Relaxed structures: β-Al0.5In0.25Ga1.25O3/β-Al1.5Ga0.5O3 on β-Al1.5In0.25Ga0.25O3(−201)

Each layer is strained to the substrate's lattice, and an alloy is one ordered cell. In a superlattice, the layers' middles were held while the interfaces relaxed.

Bulk beta-Al0.5In0.25Ga1.25O3, strained in its (-201) plane (Al0.5In0.25Ga1.25O3), relaxed in r2SCAN:
{"group": "Pm", "cell": {"a": 5.867, "b": 2.989, "c": 12.14, "beta": 102.5}, "sites": [["Al", "1b", 0.1623, 0.5, 0.845], ["Al", "1b", 0.846, 0.5, 0.1478], ["Ga", "1a", 0.2985, 0, 0.0875], ["Ga", "1a", 0.3434, 0, 0.6648], ["Ga", "1a", 0.7049, 0, 0.9046], ["Ga", "1b", 0.1933, 0.5, 0.4117], ["Ga", "1b", 0.8064, 0.5, 0.6083], ["In", "1a", 0.6551, 0, 0.3417], ["O", "1a", 0.0416, 0, 0.1515], ["O", "1a", 0.2372, 0, 0.5015], ["O", "1a", 0.3863, 0, 0.832], ["O", "1a", 0.6165, 0, 0.159], ["O", "1a", 0.7683, 0, 0.5191], ["O", "1a", 0.9569, 0, 0.836], ["O", "1b", 0.1171, 0.5, 0.683], ["O", "1b", 0.2588, 0.5, 0.9983], ["O", "1b", 0.4066, 0.5, 0.325], ["O", "1b", 0.5556, 0.5, 0.6743], ["O", "1b", 0.743, 0.5, 0.9929], ["O", "1b", 0.9024, 0.5, 0.316]]}

A superlattice of the two layers (24 Al, 21 Ga, 3 In and 72 O atoms), relaxed in r2SCAN:
120
Lattice="14.5817 0 0 0 2.989 0 5.8558 0 27.8796" pbc="T T T"
Al 9.722 0 0.025
In 4.965 0 0.054
Al 2.17 1.494 0.069
O 12.912 0 0.998
O 10.648 1.494 0.969
O 3.077 0 1.108
O 8.296 0 1.257
O 0.795 1.494 1.29
O 5.695 1.494 1.287
Ga 14.527 0 1.896
Ga 7.405 1.494 1.866
Ga 10.882 1.494 2.811
Ga 3.38 0 2.961
O 10.029 0 3.423
O 2.516 1.494 3.556
O 14.81 0 3.743
O 7.294 1.494 3.715
O 12.488 1.494 3.667
O 4.976 0 3.855
Ga 13.086 0 4.744
Al 1.133 1.494 4.734
In 8.412 0 4.784
Al 5.603 1.494 4.806
O 14.06 1.494 5.722
O 1.734 0 5.757
O 6.504 0 5.839
O 11.624 0 6.015
O 4.217 1.494 6.029
O 9.075 1.494 6.049
Ga 3.361 0 6.631
Ga 10.772 1.494 6.653
Ga 14.289 1.494 7.56
Ga 6.793 0 7.697
O 13.423 0 8.167
O 5.933 1.494 8.312
O 15.882 1.494 8.442
O 3.64 0 8.497
O 10.697 1.494 8.496
O 8.385 0 8.617
Ga 16.502 0 9.499
Al 4.552 1.494 9.528
In 11.844 0 9.566
Al 9.012 1.494 9.568
O 5.166 0 10.505
O 2.876 1.494 10.543
O 9.934 0 10.601
O 15.024 0 10.766
O 7.644 1.494 10.796
O 12.51 1.494 10.841
Ga 6.781 0 11.382
Ga 14.214 1.494 11.458
Ga 2.938 1.494 12.42
Ga 10.24 0 12.454
O 16.614 0 13.029
O 9.366 1.494 13.05
O 4.608 1.494 13.186
O 7.026 0 13.251
O 11.87 0 13.345
O 14.254 1.494 13.318
Ga 5.296 0 14.216
Al 15.185 0 14.284
Al 7.974 1.494 14.264
Al 12.529 1.494 14.279
O 8.667 0 15.215
O 6.296 1.494 15.244
O 15.854 1.494 15.226
O 13.514 0 15.288
O 3.807 0 15.452
O 11.08 1.494 15.488
Al 10.259 0 15.985
Ga 17.499 1.494 16.02
Al 13.639 0 17.09
Ga 6.359 1.494 17.107
O 12.828 1.494 17.607
O 5.44 0 17.674
O 10.394 0 17.799
O 15.226 0 17.895
O 8.035 1.494 17.861
O 17.608 1.494 17.888
Al 8.726 0 18.784
Al 11.372 1.494 18.815
Al 15.92 1.494 18.838
Al 3.987 0 18.863
O 12.067 0 19.754
O 16.901 0 19.848
O 4.669 1.494 19.803
O 9.678 1.494 19.776
O 7.265 0 19.979
O 14.47 1.494 20.042
Al 13.654 0 20.54
Ga 6.35 1.494 20.541
Al 17.037 0 21.647
Ga 9.76 1.494 21.645
O 16.221 1.494 22.145
O 8.845 0 22.207
O 13.79 0 22.338
O 18.624 0 22.433
O 6.431 1.494 22.411
O 11.44 1.494 22.383
Al 12.123 0 23.323
Al 14.765 1.494 23.313
Al 7.367 0 23.377
Al 19.32 1.494 23.371
O 15.448 0 24.294
O 8.043 1.494 24.309
O 13.092 1.494 24.258
O 5.7 0 24.38
O 10.672 0 24.527
O 17.855 1.494 24.568
Ga 9.717 1.494 25.027
Al 17.045 0 25.081
Ga 13.348 1.494 26.091
Al 5.814 0 26.185
O 12.478 0 26.656
O 19.59 1.494 26.694
O 17.221 0 26.878
O 9.663 1.494 26.879
O 14.948 1.494 26.946
O 7.362 0 27.001
Al 18.163 1.494 27.876
